Relaxed point defects in ZrAl4C4 (P-3m1)

Each is one defect in a periodic cell, named by the atoms that it adds and removes. Nearby atoms may have rearranged, and its site needn't be the most stable one. Unless it was free, the lattice is the bulk crystal's, which may come from another functional.

One interstitial C atom (Al56C57Zr14, net moment 0.9 μB), relaxed in r2SCAN with the lattice free:
127
Lattice="1.6567 -8.6953 -0.0008 -10.0469 11.5732 -0.007 -3.3362 17.3841 -21.9958" pbc="T T T"
Zr -3.347 13.516 -20.659
Zr -8.379 16.401 -20.663
Zr -5.019 16.411 -20.66
Zr -10.05 19.298 -20.664
Zr -6.692 19.307 -20.66
Zr -11.722 22.193 -20.665
Zr -8.364 22.203 -20.661
C -3.361 9.647 -19.255
C -5.033 12.545 -19.257
C -6.705 15.438 -19.256
C -3.345 15.447 -19.254
C -8.376 18.335 -19.259
C -10.049 21.231 -19.259
C -11.719 24.125 -19.259
Al -1.684 8.683 -18.37
Al -3.357 11.581 -18.373
Al -8.388 14.467 -18.365
Al -5.029 14.478 -18.369
Al -10.059 17.361 -18.375
Al -6.702 17.369 -18.372
Al -8.376 20.269 -18.373
C -1.687 8.682 -16.432
C -6.719 11.576 -16.436
C -3.359 11.581 -16.436
C -8.386 14.468 -16.417
C -5.029 14.479 -16.428
C -10.058 17.363 -16.437
C -6.704 17.368 -16.431
Al -1.691 6.746 -16.134
Al -3.368 9.643 -16.145
Al -5.042 12.543 -16.141
Al -10.068 15.426 -16.137
Al -6.712 15.432 -16.137
Al -8.383 18.335 -16.14
Al -10.06 21.229 -16.133
Al -5.051 8.679 -14.317
Al -1.702 8.676 -14.314
Al -6.713 11.575 -14.312
Al -3.37 11.574 -14.329
Al -8.389 14.467 -14.255
Al -5.022 14.471 -14.304
Al -10.055 17.373 -14.311
C -6.724 9.642 -13.954
C -3.371 9.645 -13.957
C -5.041 12.54 -13.951
C -10.088 15.434 -13.956
C -1.691 6.746 -13.932
C -8.407 12.515 -13.945
C -6.7 15.44 -13.897
Al -3.417 9.666 -12.057
Al -10.28 15.469 -12.063
Al -1.657 6.725 -12.013
Al -4.785 6.893 -12.012
Al -6.705 9.656 -12.049
Al -8.481 12.324 -12.049
Al -5.047 12.532 -12.045
C -8.906 14.182 -11.273
C -1.792 2.902 -11.019
C -3.247 5.774 -11.014
C -1.725 8.597 -11.009
C -4.971 8.774 -11.023
C -6.743 11.588 -11.021
C -10 17.357 -11.018
C -7.837 14.762 -10.766
Al -1.649 4.839 -9.987
Al -3.279 7.705 -9.975
Al -6.605 7.925 -9.991
Al -8.381 10.593 -9.991
Al -5.039 10.646 -10.019
Al -10.301 13.356 -10.028
Al -6.463 13.475 -9.976
C -4.998 4.815 -8.083
C -1.655 4.831 -8.081
C -6.679 7.734 -8.095
C -3.324 7.726 -8.075
C -8.362 10.607 -8.086
C -5.005 10.625 -8.1
C -10.043 13.504 -8.142
Al -6.697 5.782 -7.784
Al -1.674 2.9 -7.728
Al -3.326 5.797 -7.703
Al -8.373 8.674 -7.728
Al -4.994 8.695 -7.718
Al -10.035 11.57 -7.722
Al -6.688 11.572 -7.727
Al -1.671 -0.967 -5.888
Al -3.348 1.93 -5.898
Al -5.019 4.823 -5.903
Al -1.654 4.828 -5.891
Al -6.683 7.715 -5.906
Al -8.36 10.609 -5.898
Al -10.031 13.512 -5.902
C -5.028 2.886 -5.603
C -1.667 2.892 -5.604
C -6.7 5.781 -5.622
C -3.337 5.79 -5.595
C -8.367 8.673 -5.604
C -5.009 8.689 -5.6
C -10.039 11.577 -5.608
Al -3.355 -0.007 -3.663
Al -5.027 2.888 -3.664
Al -1.667 2.893 -3.662
Al -6.699 5.782 -3.674
Al -3.339 5.79 -3.659
Al -8.367 8.675 -3.666
Al -10.04 11.575 -3.667
C -0.006 -3.869 -2.776
C -1.678 -0.971 -2.778
C -3.351 1.924 -2.777
C -8.381 4.811 -2.784
C -5.024 4.82 -2.779
C -6.694 7.713 -2.78
C -8.367 10.61 -2.78
Zr -3.365 -1.944 -1.375
Zr -0.004 -1.936 -1.371
Zr -5.036 0.951 -1.375
Zr -1.677 0.96 -1.371
Zr -6.708 3.848 -1.377
Zr -3.348 3.855 -1.372
Zr -8.379 6.742 -1.378
C -0.016 -5.802 -0.018
C -1.687 -2.906 -0.019
C -3.359 -0.011 -0.02
C -0.001 -0.002 -0.016
C -5.031 2.885 -0.021
C -6.703 5.78 -0.021
C -8.375 8.675 -0.022
